Relaxed structures: P-3m1 MgBr2(0001) on F-43m BeSe(110)

6 cells of MgBr2(0001) on 4 of BeSe(110), with [11-20] along [1-10]; the film is strained by +3.8% and −4.7% in the plane and +0.8% along its normal. The learned potential PET-MAD placed the film on the substrate, for up to three pairs of terminations. DFT then relaxed up to 6 Å on each side of the interface, with the rest of the substrate held and the rest of the film rigid, and the same atoms of each slab alone.

The interface (40 Be, 36 Br, 18 Mg and 40 Se atoms), relaxed in r2SCAN+rVV10:
134
Lattice="3.6455 0 0 0 20.622 0 0 0 50.4" pbc="T T F"
Se 0.002 1.208 7.414
Se 0.002 6.363 7.414
Se 0.002 11.519 7.414
Se 0.002 16.674 7.414
Be 1.825 2.209 7.962
Be 1.825 7.365 7.962
Be 1.825 12.52 7.962
Be 1.825 17.676 7.962
Be 0.003 0.011 9.292
Be 0.003 5.167 9.292
Be 0.003 10.322 9.292
Be 0.003 15.478 9.292
Se 1.824 3.871 9.354
Se 1.824 9.027 9.354
Se 1.824 14.182 9.354
Se 1.824 19.338 9.354
Se 0.001 1.28 11.161
Be 1.824 2.573 11.183
Se 0.001 6.436 11.161
Be 1.824 7.729 11.183
Se 0.001 11.591 11.161
Be 1.824 12.884 11.183
Se 0.001 16.747 11.161
Be 1.824 18.04 11.183
Be 0 0 12.983
Se 1.823 3.867 12.983
Be 0 5.155 12.983
Se 1.823 9.022 12.983
Be 0 10.311 12.983
Se 1.823 14.178 12.983
Be 0 15.466 12.983
Se 1.823 19.333 12.983
Se 0 1.289 14.805
Be 1.823 2.578 14.805
Se 0 6.444 14.805
Be 1.823 7.733 14.805
Se 0 11.6 14.805
Be 1.823 12.889 14.805
Se 0 16.755 14.805
Be 1.823 18.044 14.805
Be 0 0 16.628
Se 1.823 3.867 16.628
Be 0 5.155 16.628
Se 1.823 9.022 16.628
Be 0 10.311 16.628
Se 1.823 14.178 16.628
Be 0 15.466 16.628
Se 1.823 19.333 16.628
Se 0 1.289 18.451
Be 1.823 2.578 18.451
Se 0 6.444 18.451
Be 1.823 7.733 18.451
Se 0 11.6 18.451
Be 1.823 12.889 18.451
Se 0 16.755 18.451
Be 1.823 18.044 18.451
Se 1.826 3.855 20.279
Be 0.003 5.152 20.256
Se 1.821 9.008 20.279
Be 3.642 10.302 20.251
Se 1.817 14.169 20.27
Be 3.64 15.463 20.252
Se 1.822 19.322 20.279
Be 0.001 20.617 20.255
Se 0.009 1.291 22.09
Be 1.835 2.584 22.149
Se 0.007 6.452 22.091
Se 3.632 11.604 22.077
Be 1.806 12.894 22.131
Se 3.634 16.764 22.082
Be 1.827 7.745 22.157
Be 1.814 18.054 22.152
Be 0.026 4.803 23.489
Be 3.639 9.972 23.495
Be 3.613 15.114 23.475
Be 0.002 20.269 23.497
Se 1.851 3.788 24.021
Se 1.817 8.957 24.026
Se 1.788 14.097 23.997
Se 1.824 19.252 24.029
Br 2.405 0.376 27.414
Br 2.414 7.193 27.427
Br 0.588 10.687 27.414
Br 0.58 17.511 27.425
Br 0.551 3.786 27.484
Br 2.442 14.098 27.526
Mg 2.413 9.496 28.899
Mg 0.581 19.815 28.903
Mg 2.386 2.638 28.984
Mg 0.58 6.065 28.965
Mg 0.606 12.95 29.017
Mg 2.413 16.386 28.975
Br 0.59 8.36 30.427
Br 2.404 18.679 30.431
Br 0.571 1.455 30.462
Br 2.395 4.92 30.488
Br 2.421 11.753 30.477
Br 0.598 15.247 30.505
Br 2.403 0.233 33.725
Br 0.58 3.67 33.725
Br 2.403 7.107 33.725
Br 0.58 10.544 33.725
Br 2.403 13.981 33.725
Br 0.58 17.418 33.725
Mg 2.404 2.522 35.232
Mg 0.581 5.959 35.232
Mg 2.404 9.396 35.232
Mg 0.581 12.833 35.232
Mg 2.404 16.27 35.232
Mg 0.581 19.707 35.232
Br 0.582 1.372 36.737
Br 2.405 4.809 36.737
Br 0.582 8.246 36.737
Br 2.405 11.683 36.737
Br 0.582 15.12 36.737
Br 2.405 18.557 36.737
Br 2.394 0.113 39.987
Br 0.571 3.55 39.987
Br 2.394 6.987 39.987
Br 0.571 10.424 39.987
Br 2.394 13.861 39.987
Br 0.571 17.298 39.987
Mg 2.393 2.398 41.492
Mg 0.57 5.835 41.492
Mg 2.393 9.272 41.492
Mg 0.57 12.709 41.492
Mg 2.393 16.146 41.492
Mg 0.57 19.583 41.492
Br 0.571 1.239 43.004
Br 2.394 4.676 43.004
Br 0.571 8.113 43.004
Br 2.394 11.55 43.004
Br 0.571 14.987 43.004
Br 2.394 18.424 43.004

The strained slab of P-3m1 MgBr2(0001) alone (36 Br and 18 Mg atoms), relaxed in r2SCAN+rVV10:
54
Lattice="3.6455 0 0 0 20.622 0 0 0 28.8" pbc="T T F"
Br 2.397 0.361 6.63
Br 0.582 3.8 6.631
Br 2.407 7.239 6.63
Br 0.581 10.675 6.629
Br 2.398 14.112 6.63
Br 0.575 17.549 6.63
Mg 2.403 2.646 8.144
Mg 0.583 6.084 8.142
Mg 2.403 9.522 8.142
Mg 0.572 12.957 8.143
Mg 2.398 16.395 8.145
Mg 0.575 19.83 8.143
Br 0.58 1.485 9.649
Br 2.407 4.926 9.647
Br 0.581 8.362 9.646
Br 2.408 11.8 9.646
Br 0.577 15.235 9.649
Br 2.398 18.671 9.649
Br 2.398 0.22 12.892
Br 0.575 3.657 12.892
Br 2.398 7.094 12.892
Br 0.575 10.531 12.892
Br 2.398 13.968 12.892
Br 0.575 17.405 12.892
Mg 2.399 2.509 14.399
Mg 0.576 5.946 14.399
Mg 2.399 9.383 14.399
Mg 0.576 12.82 14.399
Mg 2.399 16.257 14.399
Mg 0.576 19.694 14.399
Br 0.577 1.359 15.904
Br 2.399 4.796 15.904
Br 0.577 8.233 15.904
Br 2.399 11.67 15.904
Br 0.577 15.107 15.904
Br 2.399 18.544 15.904
Br 2.389 0.1 19.154
Br 0.566 3.537 19.154
Br 2.389 6.974 19.154
Br 0.566 10.411 19.154
Br 2.389 13.848 19.154
Br 0.566 17.285 19.154
Mg 2.388 2.385 20.659
Mg 0.565 5.822 20.659
Mg 2.388 9.259 20.659
Mg 0.565 12.696 20.659
Mg 2.388 16.133 20.659
Mg 0.565 19.57 20.659
Br 0.566 1.226 22.171
Br 2.389 4.663 22.171
Br 0.566 8.1 22.171
Br 2.389 11.537 22.171
Br 0.566 14.974 22.171
Br 2.389 18.411 22.171
